Relaxed surfaces of CsLiNaSb (P21/m)

Miller indices refer to the conventional cell with roughly a = 7.8 Å, b = 5.0 Å, c = 7.2 Å, beta = 91.5°. A slab's termination, or an adsorbate's site, needn't be the most stable one. Unless it was free, the lattice is the bulk crystal's, which may come from another functional.

A (011) slab (6 Cs, 6 Li, 6 Na and 6 Sb atoms), relaxed in r2SCAN+rVV10:
24
Lattice="7.7797 0 0 0.3929 8.6089 0 0 0 27.6733" pbc="T T F"
Na 3.845 0.05 8.274
Li 7.846 8.606 8.692
Cs 1.724 3.325 8.912
Sb 2.021 7.033 9.532
Sb 5.82 1.655 10.085
Cs 5.969 5.676 10.192
Li 0.378 0.44 11.224
Na 3.386 0.098 11.408
Na 3.987 3.074 12.23
Li 7.135 2.796 12.473
Cs 1.68 6.043 13.285
Sb 1.596 1.49 13.547
Sb 5.791 4.693 14.126
Cs 5.707 0.141 14.389
Li 0.252 3.387 15.201
Na 3.4 3.109 15.443
Na 4.001 6.085 16.265
Li 7.009 5.743 16.45
Cs 1.418 0.508 17.482
Sb 1.567 4.528 17.589
Sb 5.758 7.759 18.141
Cs 5.663 2.858 18.761
Li 7.713 6.186 18.981
Na 3.542 6.134 19.399

A (100) slab (4 Cs, 4 Li, 4 Na and 4 Sb atoms), relaxed in r2SCAN+rVV10:
16
Lattice="5.0467 0 0 0 6.9856 0 0 0 31.3558" pbc="T T F"
Na 3.785 2.189 8.271
Sb 1.262 2.097 9.954
Cs 3.785 5.767 9.991
Li 3.785 2.509 11.293
Li 1.262 3.583 12.323
Cs 1.262 0.206 13.534
Sb 3.785 4.058 13.634
Na 1.262 3.775 15.406
Na 3.785 1.898 15.95
Sb 1.262 1.615 17.722
Cs 3.785 5.467 17.822
Li 3.785 2.09 19.033
Li 1.262 3.164 20.063
Sb 3.785 3.576 21.402
Cs 1.262 6.892 21.365
Na 1.262 3.483 23.085

A (001) slab (4 Cs, 4 Li, 4 Na and 4 Sb atoms), relaxed in r2SCAN+rVV10:
16
Lattice="5.0467 0 0 0 7.7797 0 0 0 28.8538" pbc="T T F"
Cs 1.262 6.325 8.46
Na 3.785 3.668 9.942
Sb 1.262 1.991 10.031
Li 3.785 0.756 10.404
Li 1.262 7.541 11.628
Na 1.262 4.437 11.877
Sb 3.785 6.199 11.942
Cs 3.785 2.127 13.662
Cs 1.262 6.438 15.191
Sb 1.262 2.366 16.911
Na 3.785 4.129 16.977
Li 3.785 1.025 17.226
Li 1.262 0.03 18.449
Sb 3.785 6.575 18.822
Na 1.262 4.898 18.912
Cs 3.785 2.241 20.393

A (111) slab (6 Cs, 6 Li, 6 Na and 6 Sb atoms), relaxed in r2SCAN+rVV10 with the first 8 atoms held:
24
Lattice="8.6178 0 0 2.6007 8.9011 0 0 0 26.335" pbc="T T F"
Li 5.509 2.099 11.76
Na 7.978 6.348 12.615
Sb 3.635 0.093 12.653
Cs 8.235 0.064 12.877
Cs 2.132 3.754 13.458
Sb 6.732 3.725 13.682
Na 4.99 6.37 13.72
Li 4.858 1.719 14.575
Na 10.232 8.183 8.287
Li 8.223 4.138 8.455
Cs 2.54 2.043 9.235
Sb 6.703 2.053 9.179
Cs 5.01 5.642 9.896
Sb 9.713 5.711 10.083
Na 7.983 8.373 10.222
Li 7.862 3.663 11.112
Li 2.506 0.154 15.223
Na 4.985 4.346 16.113
Sb 3.255 7.008 16.252
Cs 7.957 7.076 16.439
Cs 7.827 1.774 17.1
Sb 3.664 1.764 17.156
Li 4.745 8.581 17.88
Na 2.736 4.536 18.048

A (101) slab (6 Cs, 6 Li, 6 Na and 6 Sb atoms), relaxed in r2SCAN+rVV10:
24
Lattice="5.0467 0 0 0 10.7441 0 0 0 30.0727" pbc="T T F"
Li 1.262 1.849 8.427
Cs 3.785 5.47 8.374
Na 3.785 9.325 9.169
Sb 3.785 1.747 9.539
Sb 1.262 7.7 10.395
Na 1.262 0.031 10.563
Cs 1.262 3.899 11.729
Li 3.785 7.269 11.685
Li 1.262 7.167 13.151
Cs 3.785 10.483 13.408
Sb 3.785 6.61 14.446
Na 3.785 3.422 14.584
Na 1.262 5.14 15.488
Sb 1.262 1.951 15.626
Cs 1.262 8.823 16.665
Li 3.785 1.394 16.921
Cs 3.785 4.662 18.344
Li 1.262 1.293 18.388
Na 3.785 8.531 19.51
Sb 3.785 0.862 19.677
Sb 1.262 6.814 20.534
Na 1.262 9.981 20.904
Li 3.785 6.713 21.646
Cs 1.262 3.091 21.699

A (10-1) slab (6 Cs, 6 Li, 6 Na and 6 Sb atoms), relaxed in r2SCAN+rVV10:
24
Lattice="5.0467 0 0 0 10.1592 0 0 0 31.1237" pbc="T T F"
Na 1.262 5.868 8.014
Cs 3.785 2.093 8.589
Sb 3.785 5.926 9.736
Li 3.785 8.756 9.972
Li 1.262 7.389 10.33
Sb 1.262 10.11 10.69
Cs 1.262 3.952 12.101
Na 3.785 0.907 12.185
Cs 3.785 7.409 13.454
Na 1.262 0.187 13.902
Sb 3.785 1.325 15.279
Li 3.785 4.115 15.481
Li 1.262 2.696 15.643
Sb 1.262 5.486 15.845
Na 3.785 6.624 17.221
Cs 1.262 9.561 17.67
Na 1.262 5.904 18.938
Cs 3.785 2.859 19.023
Sb 3.785 6.86 20.433
Li 3.785 9.581 20.794
Li 1.262 8.214 21.152
Sb 1.262 0.885 21.388
Cs 1.262 4.718 22.535
Na 3.785 0.943 23.109

A (110) slab (6 Cs, 6 Li, 6 Na and 6 Sb atoms), relaxed in r2SCAN+rVV10:
24
Lattice="6.9856 0 0 -0.4376 9.2629 0 0 0 28.8684" pbc="T T F"
Cs 5.993 2.901 8.463
Na 3.237 8.429 8.684
Li 2.703 4.106 9.277
Sb 2.354 1.588 10.149
Sb 4.239 6.02 10.234
Na 1.831 7.901 11.318
Li 3.715 3.529 11.695
Cs 5.911 0.205 12.167
Cs 0.269 4.533 12.32
Li 2.606 1.256 13.085
Na 3.775 6.147 13.256
Sb 4.108 3.233 14.447
Sb 1.564 8.059 14.422
Na 1.898 5.144 15.613
Li 3.504 0.772 15.783
Cs 5.404 6.758 16.548
Cs 0.199 1.823 16.702
Li 1.958 7.762 17.174
Na 3.842 3.39 17.55
Sb 1.434 5.272 18.634
Sb 3.756 0.44 18.719
Li 2.97 7.185 19.592
Na 2.436 2.862 20.185
Cs -0.32 8.39 20.406

A (013) slab (16 Cs, 16 Li, 16 Na and 16 Sb atoms), relaxed in r2SCAN+rVV10:
64
Lattice="7.7797 0 0 0.3929 16.6693 0 0 0 35.0999" pbc="T T F"
Cs 1.541 0.667 8.406
Na 4.208 14.219 8.964
Li 7.718 14.392 9.383
Sb 6.129 16.538 9.74
Cs 1.52 5.361 10.502
Na 4.127 2.322 10.782
Sb 1.954 13.55 10.841
Li 7.042 2.2 11.17
Li 0.623 16.071 11.392
Na 3.744 15.919 11.653
Sb 5.785 4.644 11.86
Cs 5.903 12.698 12.143
Cs 1.633 10.064 12.319
Sb 1.574 1.59 12.578
Na 4.128 6.995 12.924
Li 7.06 6.829 13.296
Li 0.228 4.007 13.35
Na 3.364 3.884 13.596
Sb 5.806 9.29 14.053
Cs 5.675 0.849 14.232
Cs 1.681 14.599 14.613
Sb 1.587 6.127 14.728
Na 4.002 11.509 15.187
Li 0.307 8.612 15.414
Li 7.09 11.357 15.521
Na 3.32 8.459 15.706
Sb 5.801 13.891 16.036
Cs 5.673 5.476 16.338
Cs 1.348 2.548 16.626
Sb 1.573 10.665 17.019
Na 4.038 16.112 17.243
Li 8.066 13.198 17.535
Li 7.101 15.97 17.565
Na 3.349 13.056 17.857
Sb 5.421 1.834 18.08
Cs 5.646 9.95 18.474
Cs 1.321 7.023 18.762
Sb 1.586 15.277 19.064
Na 3.674 4.04 19.394
Li 7.684 1.142 19.579
Li 6.687 3.886 19.686
Na 2.992 0.99 19.913
Sb 5.407 6.372 20.372
Cs 5.706 14.569 20.487
Cs 1.319 11.649 20.868
Sb 1.188 3.209 21.047
Na 3.63 8.615 21.504
Li 6.766 8.491 21.75
Li 7.713 5.669 21.803
Na 2.865 5.504 22.176
Sb 5.42 10.909 22.521
Cs 5.361 2.435 22.781
Cs 1.484 16.47 22.957
Sb 1.209 7.854 23.24
Na 3.643 13.249 23.447
Li 6.763 13.097 23.708
Li 7.731 10.298 23.93
Na 2.867 10.177 24.318
Sb 5.433 15.618 24.259
Cs 5.474 7.138 24.598
Sb 1.257 12.63 25.36
Li 7.448 14.776 25.717
Na 3.179 14.949 26.136
Cs 5.453 11.832 26.693

A (113) slab (12 Cs, 12 Li, 12 Na and 12 Sb atoms), relaxed in r2SCAN+rVV10:
48
Lattice="9.2733 0 0 1.3633 14.6783 0 0 0 29.2843" pbc="T T F"
Cs 0.352 1.046 8.253
Li 1.389 12.12 8.714
Na 5.773 11.48 8.909
Sb 8.248 13.156 9.043
Na 5.515 14.567 9.178
Cs 7.021 4.879 10.334
Sb 3.349 12.283 10.526
Li 6.562 0.94 10.567
Sb 4.193 2.472 10.824
Li 10.138 13.714 10.953
Cs 9.484 9.814 11.093
Na 1.411 3.616 11.267
Na 2.12 0.436 11.727
Cs 4.338 8.903 12.225
Sb 8.57 1.444 12.425
Li 3.848 4.81 12.454
Li 6.054 2.738 12.845
Sb 1.401 6.316 12.761
Cs 6.675 13.281 12.83
Na 7.869 7.224 13.507
Na 8.674 4.166 13.79
Cs 1.765 12.669 14.356
Sb 5.788 5.112 14.466
Li 1.143 8.539 14.566
Li 3.342 6.586 14.719
Sb 7.97 10.013 14.819
Cs 2.719 2.456 14.928
Na 5.084 10.959 15.494
Na 5.889 7.9 15.777
Li 7.703 12.387 16.44
Cs 7.082 1.844 16.454
Sb 3.083 8.809 16.523
Li 9.91 10.315 16.83
Sb 5.187 13.681 16.86
Cs 9.42 6.222 17.06
Na 1.001 0.01 17.558
Na 3.073 11.509 18.018
Cs 4.274 5.311 18.191
Li 3.62 1.411 18.331
Sb 9.565 12.653 18.46
Li 7.195 14.185 18.717
Sb 1.136 2.842 18.759
Cs 6.736 10.246 18.951
Na 8.243 0.558 20.106
Sb 5.51 1.969 20.241
Na 7.985 3.645 20.375
Li 3.096 3.005 20.57
Cs 4.132 14.079 21.031

A (212) slab (10 Cs, 10 Li, 10 Na and 10 Sb atoms), relaxed in r2SCAN+rVV10 with the first 12 atoms held:
40
Lattice="10.7441 0 0 4.8264 11.2863 0 0 0 27.276" pbc="T T F"
Na 7.309 3.594 11.515
Cs 1.915 0.373 12.311
Cs 11.011 8.641 12.706
Na 5.618 5.42 13.503
Li 9.397 2.575 13.551
Sb 8.785 5.396 13.551
Sb 4.142 8.131 13.725
Li 14.274 10.952 13.725
Na 7.309 8.107 13.773
Cs 12.66 4.887 14.57
Cs 6.185 1.868 14.965
Na 5.618 9.934 15.761
Cs 5.226 10.663 8.103
Na 10.661 8.149 8.237
Li 3.645 5.237 9.134
Sb 13.522 7.742 9.138
Na 12.128 10.63 9.189
Li 3.967 1.698 9.357
Sb 8.906 10.287 9.515
Cs 6.711 7.21 10.109
Cs 11.041 4.292 10.468
Sb 8.925 0.944 11.286
Sb 4.143 3.667 11.303
Li 14.188 9.424 11.299
Na 5.774 0.877 11.386
Li 3.475 6.537 11.535
Li 9.452 6.99 15.741
Na 2.327 1.364 15.89
Sb 9.919 1.297 15.99
Li 9.483 4.103 15.977
Sb 8.784 9.86 15.973
Cs 12.63 9.236 16.808
Cs 6.216 6.317 17.167
Sb 4.021 3.24 17.761
Li 4.134 0.543 17.919
Na 11.543 2.897 18.087
Sb 10.149 5.785 18.138
Li 9.282 8.29 18.142
Na 13.01 5.378 19.039
Cs 7.701 2.864 19.173
